Relaxed structures from a DFT study of the CsCl-type RuAl(110) / about 5 Å of melt-quenched TiN / CsCl-type RuAl(110) junction

They can include metastable forms and reference structures, such as a clean host or a free molecule. Learned potentials proposed many of the starting structures, and made any amorphous part.

The stack (60 Al, 17 N, 60 Ru and 17 Ti atoms), relaxed in r2SCAN under constraints:
154
Lattice="8.9491 0 0 2.983 8.4373 0 0 0 38" pbc="T T F"
Al 1.492 0 6.5
Al 4.475 0 6.5
Al 7.458 0 6.5
Ru 2.983 2.109 6.5
Ru 5.966 2.109 6.5
Ru 8.949 2.109 6.5
Al 1.492 4.219 6.5
Al 4.475 4.219 6.5
Al 7.458 4.219 6.5
Ru 2.983 6.328 6.5
Ru 5.966 6.328 6.5
Ru 8.949 6.328 6.5
Ru 0 0 8.609
Ru 2.983 0 8.609
Ru 5.966 0 8.609
Al 1.492 2.109 8.609
Al 4.475 2.109 8.609
Al 7.458 2.109 8.609
Ru 2.983 4.219 8.609
Ru 5.966 4.219 8.609
Ru 8.949 4.219 8.609
Al 4.475 6.328 8.609
Al 7.458 6.328 8.609
Al 10.441 6.328 8.609
Al 1.494 0.004 10.704
Al 4.484 0.004 10.698
Ru 2.977 2.12 10.708
Ru 5.989 2.118 10.703
Ru 8.94 2.099 10.733
Al 4.473 4.221 10.701
Al 7.474 4.225 10.698
Al 10.423 4.216 10.707
Ru 2.982 6.331 10.703
Ru 5.959 6.335 10.704
Ru 8.952 6.327 10.726
Al 10.427 8.433 10.698
Ru 3.001 0.037 12.811
Ru 5.967 0.014 12.831
Al 4.54 2.134 12.758
Ru 2.96 4.249 12.788
Ru 5.998 4.22 12.794
Al 4.475 6.329 12.827
Al 7.428 6.337 12.791
Al 10.432 6.319 12.836
Ru 11.908 8.414 12.811
Al 1.462 2.104 12.853
Al 7.465 2.094 12.915
Ru 8.929 4.182 12.86
Al 4.487 8.4 14.712
Al 4.51 4.305 14.75
Ru 3.143 2.22 14.871
Al 7.491 4.156 14.938
Al 10.401 4.168 14.891
Al 7.421 8.423 14.861
Al 10.362 8.434 14.859
Ru 8.876 6.292 14.959
Ru 2.927 6.283 15.086
Ru 5.984 6.264 15.077
Ru 8.997 2.03 15.234
Ru 5.909 2.133 15.199
N 1.02 0.604 16.464
N 4.527 3.042 16.583
Ti 2.358 1.888 17.016
Ti 10.074 6.074 17.07
Ti 4.924 7.309 17.114
Ti 5.942 4.431 17.247
N 3.058 6.514 17.206
Ti 7.644 6.838 17.241
N 3.742 0.181 17.327
Ti 3.322 4.538 17.317
Ti 5.437 1.119 17.494
Ti 8.518 3.402 17.59
N 1.494 3.992 17.614
Ti 8.549 0.04 17.704
N 9.514 7.936 17.7
N 6 6.187 18.387
N 8.476 1.756 18.71
N 8.779 5.652 18.709
N 6.771 3.687 18.848
N 2.74 1.914 19.004
N 4.31 8.138 19.049
N 3.598 4.549 19.284
Ti 6.332 8.413 19.378
N 5.383 1.165 19.567
Ti 10.506 4.78 19.666
Ti 9.216 7.451 19.734
Ti 7.1 5.438 19.752
Ti 1.05 1.541 19.877
Ti 3.992 6.382 19.888
Ti 7.036 2.202 19.993
Ti 4.085 2.757 19.981
N 10.979 6.706 20.017
N 7.231 7.325 20.789
N 10.022 3.294 20.909
Ru 5.645 6.413 21.969
Ru 2.521 6.54 22.037
Ru 8.632 2.214 22.122
Ru 2.579 2.282 22.103
Ru 5.559 2.327 22.184
Ru 8.503 6.494 22.152
Al 1.146 0.078 22.342
Al 4.056 0.231 22.279
Al 4.04 4.452 22.334
Al 7.062 0.216 22.389
Al 7.112 4.305 22.38
Al 10.014 4.476 22.413
Ru 2.611 0.18 24.336
Ru 5.543 0.182 24.345
Al 4.061 2.311 24.345
Ru 5.569 4.406 24.335
Al 4.098 6.504 24.299
Al 7.057 6.497 24.338
Al 10.039 6.534 24.346
Ru 8.573 0.171 24.352
Al 1.117 2.289 24.361
Al 7.078 2.279 24.353
Ru 2.586 4.425 24.364
Ru 8.564 4.405 24.392
Ru 5.573 6.512 26.442
Al 1.105 0.176 26.467
Al 4.078 0.182 26.47
Al 7.064 0.183 26.455
Ru 2.59 2.293 26.461
Ru 5.569 2.288 26.453
Ru 8.563 2.29 26.461
Al 4.09 4.403 26.463
Al 7.049 4.395 26.471
Al 10.055 4.403 26.481
Ru 2.592 6.513 26.455
Ru 8.553 6.514 26.461
Ru 2.59 0.183 28.559
Ru 5.573 0.183 28.559
Ru 8.556 0.183 28.559
Al 1.099 2.292 28.559
Al 4.082 2.292 28.559
Al 7.065 2.292 28.559
Ru 2.59 4.401 28.559
Ru 5.573 4.401 28.559
Ru 8.556 4.401 28.559
Al 4.082 6.511 28.559
Al 7.065 6.511 28.559
Al 10.048 6.511 28.559
Al 1.099 0.183 30.669
Al 4.082 0.183 30.669
Al 7.065 0.183 30.669
Ru 2.59 2.292 30.669
Ru 5.573 2.292 30.669
Ru 8.556 2.292 30.669
Al 4.082 4.401 30.669
Al 7.065 4.401 30.669
Al 10.048 4.401 30.669
Ru 2.59 6.511 30.669
Ru 5.573 6.511 30.669
Ru 8.556 6.511 30.669

The stack (60 Al, 17 N, 60 Ru and 17 Ti atoms), relaxed in r2SCAN under constraints:
154
Lattice="8.9491 0 0 2.983 8.4373 0 0 0 38" pbc="T T F"
Al 1.492 0 6.5
Al 4.475 0 6.5
Al 7.458 0 6.5
Ru 2.983 2.109 6.5
Ru 5.966 2.109 6.5
Ru 8.949 2.109 6.5
Al 1.492 4.219 6.5
Al 4.475 4.219 6.5
Al 7.458 4.219 6.5
Ru 2.983 6.328 6.5
Ru 5.966 6.328 6.5
Ru 8.949 6.328 6.5
Ru 0 0 8.609
Ru 2.983 0 8.609
Ru 5.966 0 8.609
Al 1.492 2.109 8.609
Al 4.475 2.109 8.609
Al 7.458 2.109 8.609
Ru 2.983 4.219 8.609
Ru 5.966 4.219 8.609
Ru 8.949 4.219 8.609
Al 4.475 6.328 8.609
Al 7.458 6.328 8.609
Al 10.441 6.328 8.609
Al 1.496 0.002 10.708
Al 4.48 0.004 10.705
Al 7.452 0.004 10.711
Ru 2.98 2.102 10.727
Ru 5.968 2.122 10.717
Ru 8.951 2.109 10.717
Al 1.509 4.216 10.709
Al 4.446 4.214 10.709
Al 7.466 4.219 10.7
Ru 2.985 6.339 10.715
Ru 5.954 6.321 10.68
Ru 8.959 6.325 10.691
Al 7.444 6.331 12.71
Ru 0.011 0.002 12.847
Ru 5.971 0.024 12.839
Al 1.48 2.1 12.837
Al 4.471 2.103 12.85
Al 7.479 2.112 12.822
Ru 5.953 4.217 12.799
Ru 8.967 4.229 12.821
Al 4.456 6.308 12.81
Al 10.456 6.343 12.788
Ru 5.969 8.409 12.822
Ru 2.98 4.216 12.877
Al 7.46 4.167 14.713
Al 7.5 0.08 14.802
Al 4.472 8.344 14.796
Al 4.47 0.071 14.896
Al 4.482 4.123 14.854
Al 10.428 4.194 14.868
Ru 8.869 6.39 14.879
Ru 5.973 6.367 14.992
Ru 2.924 2.044 15.057
Ru 5.993 2.082 15.08
Ru 9.006 2.12 15.161
Ru 3.007 6.228 15.243
N 7.51 5.401 16.191
N 10.339 7.118 16.153
N 1.54 1.059 16.31
N 5.51 3.603 16.481
N 9.223 3.691 16.635
N 4.676 6.687 16.647
Ti 4.603 2.096 17.242
Ti 9.441 5.643 17.212
Ti 6.609 0.026 17.427
Ti 1.648 2.681 17.401
Ti 7.27 3.647 17.403
Ti 6.72 6.735 17.51
Ti 4.557 4.936 17.675
Ti 4.099 8.258 17.746
N 3.358 3.312 18.095
N 8.522 7.123 18.406
N 11.209 7.978 18.469
N 6.36 1.665 18.667
N 6.36 5.07 18.759
N 0.792 1.777 18.948
N 5.825 8.122 18.889
N 9.93 4.984 19.139
N 3.733 5.69 19.409
Ti 4.792 0.192 19.69
Ti 8.115 0.986 19.748
Ti 11.004 6.495 19.742
Ti 8.045 5.69 19.797
Ti 6.23 3.242 19.99
Ti 3.38 3.743 20.025
Ti 5.369 6.445 20.072
Ti 2.091 0.992 20.187
Ti 9.501 3.421 20.181
N 4.091 1.916 20.467
N 0.55 0.01 20.977
Ru 7.936 7.372 21.829
Ru 7.868 3.287 22.012
Ru 4.869 3.289 22.108
Ru 10.996 7.504 22.069
Ru 1.962 3.3 22.172
Ru 4.935 7.505 22.229
Al 6.458 1.115 22.317
Al 3.573 1.129 22.383
Al 6.442 5.349 22.359
Al 3.468 5.39 22.398
Al 9.453 5.392 22.353
Al 9.396 1.311 22.45
Al 6.436 3.296 24.339
Al 6.484 7.494 24.349
Al 9.427 7.501 24.306
Ru 1.995 1.194 24.397
Ru 4.98 1.175 24.362
Ru 7.924 1.198 24.387
Al 3.471 3.302 24.39
Al 9.42 3.308 24.379
Ru 1.963 5.42 24.368
Ru 4.97 5.407 24.368
Ru 7.946 5.381 24.363
Al 3.454 7.521 24.412
Al 0.487 1.183 26.494
Al 3.48 1.183 26.496
Al 6.446 1.181 26.501
Ru 1.973 3.293 26.485
Ru 4.967 3.293 26.481
Ru 7.935 3.292 26.483
Al 3.47 5.403 26.487
Al 6.449 5.405 26.486
Al 9.435 5.399 26.49
Ru 4.968 7.515 26.482
Ru 7.951 7.505 26.464
Ru 10.916 7.518 26.481
Ru 1.978 1.185 28.583
Ru 4.961 1.185 28.583
Ru 7.944 1.185 28.583
Al 3.469 3.294 28.583
Al 6.452 3.294 28.583
Al 9.435 3.294 28.583
Ru 1.978 5.403 28.583
Ru 4.961 5.403 28.583
Ru 7.944 5.403 28.583
Al 3.469 7.513 28.583
Al 6.452 7.513 28.583
Al 9.435 7.513 28.583
Al 0.486 1.185 30.692
Al 3.469 1.185 30.692
Al 6.452 1.185 30.692
Ru 1.978 3.294 30.692
Ru 4.961 3.294 30.692
Ru 7.944 3.294 30.692
Al 3.469 5.403 30.692
Al 6.452 5.403 30.692
Al 9.435 5.403 30.692
Ru 4.961 7.513 30.692
Ru 7.944 7.513 30.692
Ru 10.927 7.513 30.692

The stack (60 Al, 17 N, 60 Ru and 17 Ti atoms), relaxed in r2SCAN under constraints:
154
Lattice="8.9491 0 0 2.983 8.4373 0 0 0 38" pbc="T T F"
Al 1.492 0 6.5
Al 4.475 0 6.5
Al 7.458 0 6.5
Ru 2.983 2.109 6.5
Ru 5.966 2.109 6.5
Ru 8.949 2.109 6.5
Al 1.492 4.219 6.5
Al 4.475 4.219 6.5
Al 7.458 4.219 6.5
Ru 2.983 6.328 6.5
Ru 5.966 6.328 6.5
Ru 8.949 6.328 6.5
Ru 0 0 8.609
Ru 2.983 0 8.609
Ru 5.966 0 8.609
Al 1.492 2.109 8.609
Al 4.475 2.109 8.609
Al 7.458 2.109 8.609
Ru 2.983 4.219 8.609
Ru 5.966 4.219 8.609
Ru 8.949 4.219 8.609
Al 4.475 6.328 8.609
Al 7.458 6.328 8.609
Al 10.441 6.328 8.609
Al 1.496 0 10.685
Ru 2.974 2.107 10.707
Ru 5.97 2.108 10.712
Ru 8.944 2.114 10.719
Al 1.493 4.223 10.704
Al 4.471 4.215 10.699
Al 7.461 4.217 10.705
Ru 2.987 6.333 10.722
Ru 5.973 6.324 10.71
Ru 8.947 6.314 10.728
Al 7.461 8.431 10.697
Al 10.434 8.429 10.692
Ru 0.015 0.027 12.792
Ru 2.971 0.002 12.801
Ru 5.976 0 12.804
Al 4.442 2.106 12.802
Ru 2.983 4.215 12.818
Ru 5.972 4.21 12.813
Ru 8.953 4.232 12.843
Al 4.496 6.322 12.812
Al 10.457 6.339 12.846
Al 1.48 2.131 12.85
Al 7.438 2.116 12.867
Al 7.465 6.333 12.86
Al 1.49 0.001 14.77
Al 7.57 0.003 14.779
Al 4.482 4.237 14.768
Al 7.461 4.205 14.808
Al 10.469 4.317 14.836
Al 7.38 8.366 14.784
Ru 5.814 1.922 15.038
Ru 2.904 2.147 15.144
Ru 8.921 2.162 15.118
Ru 3.097 6.327 15.08
Ru 5.982 6.3 15.096
Ru 9.019 6.474 15.234
N 4.616 3.075 16.354
N 1.657 1.064 16.483
N 8.019 3.472 16.618
N 6.049 6.141 17.106
Ti 9.098 8.312 17.076
Ti 10.943 6.2 17.186
Ti 6.363 2.64 17.338
Ti 7.95 5.379 17.251
Ti 4.697 7.614 17.261
Ti 4.725 4.845 17.406
Ti 3.549 1.374 17.547
Ti 9.773 2.806 17.494
N 10.078 4.638 18.034
N 10.596 7.986 18.175
N 5.344 1.098 18.533
N 3.61 6.096 18.631
N 2.848 2.593 18.825
N 5.747 3.884 18.836
N 5.742 8.319 18.876
N 8.895 2.239 19.171
N 7.971 5.987 19.169
Ti 2.703 4.471 19.512
Ti 7.17 1.116 19.578
Ti 7.592 7.841 19.708
Ti 1.612 1.35 19.928
Ti 4.714 2.581 19.867
Ti 9.085 4.332 19.924
Ti 11.132 7.167 19.873
Ti 4.9 6.941 20.001
Ti 6.62 4.985 20.237
N 10.387 5.595 20.6
N 9.608 8.13 20.848
N 3.66 8.058 20.933
N 3.678 3.705 21.092
Ru 5.212 0.511 22.067
Ru 8.095 0.486 22.151
Ru 2.131 4.585 22.218
Ru 5.038 4.729 22.191
Al 9.556 6.666 22.241
Ru 2.019 0.494 22.26
Al 6.571 2.615 22.34
Ru 8.005 4.652 22.332
Al 6.563 6.865 22.346
Al 9.541 2.607 22.437
Al 3.585 2.402 22.46
Al 3.612 6.753 22.541
Ru 8.088 6.752 24.343
Al 3.621 0.403 24.403
Al 6.576 0.401 24.404
Ru 2.106 2.505 24.435
Ru 5.098 2.514 24.407
Ru 8.045 2.492 24.408
Al 6.538 4.631 24.445
Ru 5.108 6.737 24.448
Ru 11.011 6.719 24.396
Al 0.598 0.401 24.469
Al 3.587 4.616 24.465
Al 9.574 4.607 24.45
Ru 2.113 0.405 26.539
Ru 5.084 0.412 26.526
Ru 8.055 0.402 26.535
Al 3.593 2.521 26.537
Al 6.577 2.525 26.541
Al 9.55 2.519 26.537
Ru 5.077 4.629 26.547
Ru 8.064 4.628 26.521
Al 3.581 6.747 26.533
Al 6.601 6.737 26.529
Al 9.542 6.738 26.526
Ru 2.101 4.633 26.55
Al 0.608 0.413 28.634
Al 3.591 0.413 28.634
Al 6.574 0.413 28.634
Ru 2.099 2.522 28.634
Ru 5.082 2.522 28.634
Ru 8.065 2.522 28.634
Al 3.591 4.632 28.634
Al 6.574 4.632 28.634
Al 9.557 4.632 28.634
Ru 5.082 6.741 28.634
Ru 8.065 6.741 28.634
Ru 11.048 6.741 28.634
Ru 2.099 0.413 30.743
Ru 5.082 0.413 30.743
Ru 8.065 0.413 30.743
Al 3.591 2.522 30.743
Al 6.574 2.522 30.743
Al 9.557 2.522 30.743
Ru 2.099 4.632 30.743
Ru 5.082 4.632 30.743
Ru 8.065 4.632 30.743
Al 3.591 6.741 30.743
Al 6.574 6.741 30.743
Al 9.557 6.741 30.743

One of the parted halves (30 Al, 17 N, 30 Ru and 17 Ti atoms), relaxed in r2SCAN with the first 24 atoms held:
94
Lattice="8.9491 0 0 2.983 8.4373 0 0 0 38" pbc="T T F"
Ru 2.59 0.183 28.559
Ru 5.573 0.183 28.559
Ru 8.556 0.183 28.559
Al 1.099 2.292 28.559
Al 4.082 2.292 28.559
Al 7.065 2.292 28.559
Ru 2.59 4.401 28.559
Ru 5.573 4.401 28.559
Ru 8.556 4.401 28.559
Al 4.082 6.511 28.559
Al 7.065 6.511 28.559
Al 10.048 6.511 28.559
Al 1.099 0.183 30.669
Al 4.082 0.183 30.669
Al 7.065 0.183 30.669
Ru 2.59 2.292 30.669
Ru 5.573 2.292 30.669
Ru 8.556 2.292 30.669
Al 4.082 4.401 30.669
Al 7.065 4.401 30.669
Al 10.048 4.401 30.669
Ru 2.59 6.511 30.669
Ru 5.573 6.511 30.669
Ru 8.556 6.511 30.669
N 1.027 0.955 16.572
Ti 9.125 2.534 17.047
N 1.762 3.804 16.981
N 2.934 6.556 17.004
Ti 2.821 1.959 17.118
N 4.65 2.876 17.09
N 5.684 5.683 17.057
Ti 10.035 5.722 17.128
Ti 4.759 7.591 17.118
N 3.667 0.058 17.218
Ti 3.622 4.732 17.33
Ti 6.249 3.899 17.407
Ti 7.462 6.667 17.388
N 9.387 7.695 17.448
Ti 5.415 0.916 17.469
Ti 11.359 8.119 18.139
N 8.38 1.767 18.661
N 8.715 5.532 18.713
N 2.742 1.964 19.003
N 4.372 8.072 19.015
N 3.488 4.71 19.248
N 6.27 3.767 19.327
Ti 3.396 0.056 19.421
N 5.361 1.055 19.38
Ti 4.318 2.913 19.738
Ti 9.066 7.471 19.669
Ti 10.487 4.954 19.797
Ti 1.04 1.588 19.852
Ti 7.163 5.46 19.93
N 10.957 6.986 19.881
Ti 6.988 2.111 20.026
Ti 3.96 6.442 20.036
N 7.225 7.327 20.834
N 10.018 3.285 20.876
Ru 5.631 6.421 22.006
Ru 2.504 6.534 22.022
Ru 8.623 2.227 22.108
Ru 2.582 2.272 22.062
Ru 5.527 2.313 22.226
Ru 8.528 6.465 22.158
Al 1.137 0.107 22.335
Al 4.075 0.232 22.291
Al 4.033 4.426 22.31
Al 7.044 0.218 22.359
Al 7.114 4.293 22.417
Al 10.022 4.444 22.412
Ru 2.607 0.179 24.333
Ru 5.545 0.179 24.35
Ru 8.566 0.189 24.34
Al 1.131 2.29 24.337
Ru 5.561 4.42 24.342
Al 4.077 6.513 24.288
Al 10.046 6.54 24.349
Al 4.049 2.311 24.358
Al 7.077 2.285 24.357
Ru 2.589 4.428 24.357
Ru 8.574 4.409 24.403
Al 7.061 6.502 24.353
Ru 5.567 6.516 26.445
Al 1.102 0.178 26.461
Al 4.077 0.184 26.47
Al 7.065 0.188 26.454
Ru 2.586 2.294 26.461
Ru 5.569 2.29 26.456
Ru 8.567 2.294 26.456
Al 4.087 4.404 26.464
Al 7.047 4.396 26.474
Al 10.061 4.405 26.485
Ru 2.592 6.516 26.453
Ru 8.555 6.515 26.467

One of the parted halves (30 Al, 17 N, 30 Ru and 17 Ti atoms, net moment 3.3 μB), relaxed in r2SCAN with the first 24 atoms held:
94
Lattice="8.9491 0 0 2.983 8.4373 0 0 0 38" pbc="T T F"
Ru 2.59 0.183 28.559
Ru 5.573 0.183 28.559
Ru 8.556 0.183 28.559
Al 1.099 2.292 28.559
Al 4.082 2.292 28.559
Al 7.065 2.292 28.559
Ru 2.59 4.401 28.559
Ru 5.573 4.401 28.559
Ru 8.556 4.401 28.559
Al 4.082 6.511 28.559
Al 7.065 6.511 28.559
Al 10.048 6.511 28.559
Al 1.099 0.183 30.669
Al 4.082 0.183 30.669
Al 7.065 0.183 30.669
Ru 2.59 2.292 30.669
Ru 5.573 2.292 30.669
Ru 8.556 2.292 30.669
Al 4.082 4.401 30.669
Al 7.065 4.401 30.669
Al 10.048 4.401 30.669
Ru 2.59 6.511 30.669
Ru 5.573 6.511 30.669
Ru 8.556 6.511 30.669
N 1.025 0.943 16.57
Ti 9.132 2.531 17.045
N 1.775 3.804 16.96
N 5.687 5.668 17.04
N 2.937 6.546 17.005
Ti 2.821 1.953 17.114
N 4.654 2.864 17.081
Ti 10.045 5.721 17.116
Ti 4.766 7.588 17.115
N 3.665 0.048 17.221
Ti 3.639 4.722 17.313
Ti 6.253 3.884 17.406
Ti 7.465 6.657 17.39
Ti 5.413 0.908 17.471
N 9.39 7.694 17.45
Ti 11.366 8.124 18.132
N 8.379 1.767 18.658
N 8.733 5.529 18.731
N 2.737 1.961 18.998
N 4.37 8.068 19.011
N 3.478 4.701 19.23
N 6.267 3.766 19.325
Ti 3.396 0.05 19.427
N 5.361 1.052 19.381
Ti 4.312 2.908 19.74
Ti 9.071 7.469 19.676
Ti 10.476 4.938 19.817
Ti 1.04 1.58 19.851
Ti 7.162 5.459 19.925
N 10.959 6.985 19.874
Ti 6.986 2.109 20.027
Ti 3.955 6.431 20.022
N 7.228 7.324 20.835
N 10.014 3.286 20.878
Ru 5.63 6.417 22.001
Ru 2.504 6.524 22.013
Ru 8.625 2.222 22.106
Ru 2.582 2.269 22.057
Ru 5.531 2.31 22.225
Ru 8.528 6.463 22.16
Al 1.137 0.101 22.333
Al 4.076 0.23 22.292
Al 4.035 4.421 22.31
Al 7.046 0.213 22.358
Al 7.114 4.291 22.415
Al 10.019 4.439 22.423
Ru 2.607 0.177 24.331
Ru 5.546 0.177 24.349
Ru 8.566 0.185 24.338
Al 1.131 2.287 24.337
Ru 5.562 4.417 24.341
Al 4.077 6.51 24.286
Al 10.047 6.536 24.349
Al 4.049 2.308 24.356
Al 7.078 2.282 24.356
Ru 2.591 4.426 24.357
Ru 8.572 4.407 24.406
Al 7.06 6.5 24.353
Ru 5.567 6.515 26.444
Al 1.102 0.177 26.461
Al 4.077 0.182 26.469
Al 7.065 0.186 26.454
Ru 2.586 2.293 26.46
Ru 5.569 2.288 26.455
Ru 8.567 2.292 26.456
Al 4.088 4.402 26.464
Al 7.046 4.395 26.475
Al 10.061 4.404 26.485
Ru 2.592 6.515 26.452
Ru 8.555 6.513 26.467

One of the parted halves (30 Al, 17 N, 30 Ru and 17 Ti atoms), relaxed in r2SCAN with the first 24 atoms held:
94
Lattice="8.9491 0 0 2.983 8.4373 0 0 0 38" pbc="T T F"
Ru 1.978 1.185 28.583
Ru 4.961 1.185 28.583
Ru 7.944 1.185 28.583
Al 3.469 3.294 28.583
Al 6.452 3.294 28.583
Al 9.435 3.294 28.583
Ru 1.978 5.403 28.583
Ru 4.961 5.403 28.583
Ru 7.944 5.403 28.583
Al 3.469 7.513 28.583
Al 6.452 7.513 28.583
Al 9.435 7.513 28.583
Al 0.486 1.185 30.692
Al 3.469 1.185 30.692
Al 6.452 1.185 30.692
Ru 1.978 3.294 30.692
Ru 4.961 3.294 30.692
Ru 7.944 3.294 30.692
Al 3.469 5.403 30.692
Al 6.452 5.403 30.692
Al 9.435 5.403 30.692
Ru 4.961 7.513 30.692
Ru 7.944 7.513 30.692
Ru 10.927 7.513 30.692
N 1.966 0.602 16.439
N 5.103 5.896 16.469
N 8.575 6.089 16.498
N 4.877 2.913 16.791
N 8.303 3.195 16.765
Ti 9.483 1.73 17.144
N 2.171 3.229 17.074
Ti 3.784 4.595 17.139
Ti 9.598 4.601 17.122
Ti 4.159 7.432 17.092
Ti 3.356 1.818 17.166
N 2.342 6.005 17.338
N 8.296 0.23 17.387
Ti 6.81 6.212 17.405
Ti 9.811 7.347 17.378
Ti 6.595 3.164 17.594
N 5.432 7.362 18.591
N 8.272 7.54 18.617
N 6.729 4.846 18.878
N 3.59 1.505 19.147
N 6.61 1.848 19.131
N 3.858 4.744 19.109
N 9.587 4.871 19.125
N 0.714 1.651 19.163
Ti 8.139 0.511 19.41
Ti 2.292 5.903 19.418
Ti 2.067 0.4 19.832
Ti 5.179 0.603 19.779
Ti 5.188 5.951 19.884
Ti 8.207 6.062 19.908
Ti 3.597 3.17 20.179
Ti 9.56 3.282 20.2
Ti 6.605 3.401 20.339
N 3.377 7.425 20.289
Ru 7.856 7.519 21.931
Ru 10.944 7.532 21.866
Ru 4.772 7.504 21.98
Ru 2.039 3.281 22.133
Ru 5.004 3.279 22.174
Ru 8.036 3.338 22.215
Al 6.492 1.152 22.336
Al 0.467 1.236 22.406
Al 3.456 1.153 22.355
Al 3.456 5.347 22.411
Al 6.45 5.437 22.366
Al 9.497 5.464 22.363
Al 3.437 7.514 24.323
Al 6.441 7.51 24.304
Al 9.417 7.515 24.285
Ru 1.975 1.16 24.373
Ru 4.961 1.178 24.357
Ru 7.926 1.171 24.375
Al 3.472 3.284 24.414
Al 6.463 3.298 24.404
Al 9.462 3.292 24.426
Ru 1.97 5.414 24.388
Ru 4.958 5.415 24.383
Ru 7.947 5.42 24.367
Al 0.485 1.182 26.49
Al 3.472 1.182 26.488
Al 6.448 1.184 26.493
Ru 1.984 3.292 26.495
Ru 4.965 3.297 26.491
Ru 7.944 3.291 26.489
Al 3.47 5.407 26.498
Al 6.458 5.408 26.492
Al 9.429 5.403 26.497
Ru 4.96 7.513 26.465
Ru 7.945 7.516 26.459
Ru 10.919 7.512 26.468

One of the parted halves (30 Al and 30 Ru atoms), relaxed in r2SCAN with the first 24 atoms held:
60
Lattice="8.9491 0 0 2.983 8.4373 0 0 0 38" pbc="T T F"
Al 1.492 0 6.5
Al 4.475 0 6.5
Al 7.458 0 6.5
Ru 2.983 2.109 6.5
Ru 5.966 2.109 6.5
Ru 8.949 2.109 6.5
Al 1.492 4.219 6.5
Al 4.475 4.219 6.5
Al 7.458 4.219 6.5
Ru 2.983 6.328 6.5
Ru 5.966 6.328 6.5
Ru 8.949 6.328 6.5
Ru 0 0 8.609
Ru 2.983 0 8.609
Ru 5.966 0 8.609
Al 1.492 2.109 8.609
Al 4.475 2.109 8.609
Al 7.458 2.109 8.609
Ru 2.983 4.219 8.609
Ru 5.966 4.219 8.609
Ru 8.949 4.219 8.609
Al 4.475 6.328 8.609
Al 7.458 6.328 8.609
Al 10.441 6.328 8.609
Al 1.492 0.001 10.703
Al 4.475 0.001 10.703
Al 7.457 0.001 10.703
Ru 2.983 2.111 10.711
Ru 5.966 2.111 10.71
Ru 8.949 2.11 10.71
Al 1.491 4.22 10.702
Al 4.475 4.22 10.702
Al 7.458 4.22 10.702
Ru 2.983 6.33 10.711
Ru 5.966 6.329 10.711
Ru 8.949 6.33 10.71
Ru 2.983 0.005 12.797
Ru 5.966 0.006 12.797
Ru 8.949 0.004 12.796
Al 1.492 2.114 12.82
Al 4.475 2.116 12.82
Al 7.457 2.115 12.818
Ru 2.983 4.224 12.795
Ru 5.966 4.225 12.795
Ru 8.949 4.222 12.795
Al 4.475 6.333 12.82
Al 7.46 6.333 12.82
Al 10.438 6.332 12.82
Al 1.491 0.009 14.884
Al 4.474 0.008 14.887
Al 7.459 0.005 14.886
Ru 2.983 2.117 14.911
Ru 5.969 2.116 14.911
Ru 8.948 2.116 14.91
Al 4.476 4.224 14.884
Al 7.457 4.227 14.886
Al 10.44 4.227 14.885
Ru 2.985 6.334 14.91
Ru 5.964 6.337 14.91
Ru 8.948 6.335 14.912

One of the parted halves (30 Al and 30 Ru atoms, net moment 5.9 μB), relaxed in r2SCAN with the first 24 atoms held:
60
Lattice="8.9491 0 0 2.983 8.4373 0 0 0 38" pbc="T T F"
Al 1.492 0 6.5
Al 4.475 0 6.5
Al 7.458 0 6.5
Ru 2.983 2.109 6.5
Ru 5.966 2.109 6.5
Ru 8.949 2.109 6.5
Al 1.492 4.219 6.5
Al 4.475 4.219 6.5
Al 7.458 4.219 6.5
Ru 2.983 6.328 6.5
Ru 5.966 6.328 6.5
Ru 8.949 6.328 6.5
Ru 0 0 8.609
Ru 2.983 0 8.609
Ru 5.966 0 8.609
Al 1.492 2.109 8.609
Al 4.475 2.109 8.609
Al 7.458 2.109 8.609
Ru 2.983 4.219 8.609
Ru 5.966 4.219 8.609
Ru 8.949 4.219 8.609
Al 4.475 6.328 8.609
Al 7.458 6.328 8.609
Al 10.441 6.328 8.609
Al 1.492 0 10.705
Al 4.475 0 10.705
Al 7.457 0 10.705
Ru 2.983 2.109 10.711
Ru 5.966 2.11 10.711
Ru 8.949 2.109 10.711
Al 1.491 4.219 10.705
Al 4.475 4.219 10.705
Al 7.458 4.219 10.705
Ru 2.983 6.328 10.711
Ru 5.966 6.328 10.711
Ru 8.949 6.328 10.711
Ru 0.001 0 12.802
Ru 2.983 0 12.802
Ru 5.966 0.001 12.802
Al 1.492 2.11 12.816
Al 4.475 2.11 12.816
Al 7.458 2.11 12.816
Ru 2.983 4.219 12.802
Ru 5.966 4.22 12.802
Ru 8.949 4.219 12.802
Al 4.475 6.328 12.816
Al 7.458 6.328 12.816
Al 10.44 6.329 12.816
Al 1.492 0.001 14.891
Al 4.475 0 14.891
Al 7.458 0.001 14.891
Ru 2.983 2.11 14.913
Ru 5.966 2.109 14.913
Ru 8.95 2.11 14.913
Al 1.492 4.219 14.891
Al 4.475 4.218 14.89
Al 7.458 4.219 14.891
Ru 2.984 6.329 14.913
Ru 5.965 6.328 14.913
Ru 8.95 6.329 14.913
